Relaxed surfaces of Ru3Ir5 (I-4m2)

Miller indices refer to the conventional cell with roughly a = 3.9 Å, c = 15.4 Å. A slab's termination, or an adsorbate's site, needn't be the most stable one. Unless it was free, the lattice is the bulk crystal's, which may come from another functional.

A (114) slab (20 Ir and 12 Ru atoms), relaxed in RPBE:
32
Lattice="5.4619 0 0 2.731 9.4588 0 0 0 21.1403" pbc="T T F"
Ru 0.009 0.011 7.297
Ir 1.36 2.358 7.283
Ru 4.104 2.36 7.283
Ir 2.747 4.745 7.284
Ir 5.449 4.725 7.276
Ir 4.113 7.076 7.282
Ru 6.817 7.112 7.297
Ir 5.453 9.444 7.29
Ru 1.361 0.767 9.425
Ir 4.099 0.78 9.453
Ir 2.732 3.144 9.463
Ir 5.463 3.161 9.474
Ru 4.092 5.541 9.465
Ir 6.829 5.517 9.466
Ir 2.725 7.878 9.464
Ru 5.468 7.885 9.452
Ir 2.732 1.584 11.677
Ir 5.463 1.567 11.666
Ir 4.1 3.948 11.687
Ru 1.362 3.961 11.716
Ru 2.737 6.301 11.688
Ir 5.456 6.309 11.677
Ru 6.824 8.645 11.676
Ir 4.098 8.67 11.673
Ir 2.72 4.742 13.85
Ru 5.469 4.717 13.844
Ru 4.085 7.075 13.843
Ir 5.446 0.003 13.864
Ir 1.358 2.37 13.857
Ru 4.101 2.368 13.857
Ir 6.842 7.111 13.858
Ir 5.475 9.442 13.857

A (114) slab with N added as an adsorbate (20 Ir, 1 N and 12 Ru atoms), relaxed in RPBE with the first 16 atoms held:
33
Lattice="5.4619 0 0 2.731 9.4588 0 0 0 21.1403" pbc="T T F"
Ru 0.009 0.011 6.047
Ir 1.36 2.358 6.033
Ru 4.104 2.36 6.033
Ir 2.747 4.745 6.034
Ir 5.449 4.725 6.026
Ir 4.113 7.076 6.032
Ru 6.817 7.112 6.047
Ir 5.453 9.444 6.04
Ru 1.361 0.767 8.175
Ir 4.099 0.78 8.203
Ir 2.732 3.144 8.213
Ir 5.463 3.161 8.224
Ru 4.092 5.541 8.215
Ir 6.829 5.517 8.216
Ir 2.725 7.878 8.214
Ru 5.468 7.885 8.202
Ir 2.733 1.594 10.422
Ir 5.454 1.574 10.406
Ir 4.096 3.942 10.396
Ir 5.447 6.295 10.435
Ru 6.821 8.64 10.417
Ir 4.096 8.66 10.427
Ru 1.364 3.958 10.503
Ru 2.739 6.286 10.452
Ir 5.444 0.001 12.615
Ir 1.357 2.306 12.584
Ru 4.083 7.146 12.579
Ir 6.835 7.102 12.617
Ir 5.47 9.439 12.604
Ru 4.094 2.293 12.669
Ir 2.672 4.775 12.675
Ru 5.498 4.77 12.657
N 4.116 3.926 13.695

A (114) slab with N added as an adsorbate (20 Ir, 1 N and 12 Ru atoms), relaxed in RPBE with the first 16 atoms held:
33
Lattice="5.4619 0 0 2.731 9.4588 0 0 0 21.1403" pbc="T T F"
Ru 0.009 0.011 6.047
Ir 1.36 2.358 6.033
Ru 4.104 2.36 6.033
Ir 2.747 4.745 6.034
Ir 5.449 4.725 6.026
Ir 4.113 7.076 6.032
Ru 6.817 7.112 6.047
Ir 5.453 9.444 6.04
Ru 1.361 0.767 8.175
Ir 4.099 0.78 8.203
Ir 2.732 3.144 8.213
Ir 5.463 3.161 8.224
Ru 4.092 5.541 8.215
Ir 6.829 5.517 8.216
Ir 2.725 7.878 8.214
Ru 5.468 7.885 8.202
Ir 2.73 1.58 10.427
Ir 5.462 1.558 10.407
Ir 4.086 3.957 10.438
Ru 2.732 6.298 10.377
Ru 6.834 8.63 10.437
Ir 4.086 8.659 10.431
Ru 1.373 3.979 10.472
Ir 5.456 6.306 10.46
Ir 5.448 0.055 12.598
Ir 1.349 2.36 12.598
Ru 4.117 2.367 12.601
Ru 5.467 4.656 12.575
Ir 5.473 9.437 12.615
Ir 2.736 4.643 12.66
Ru 4.13 7.126 12.659
Ir 6.78 7.138 12.679
N 2.752 6.285 13.715
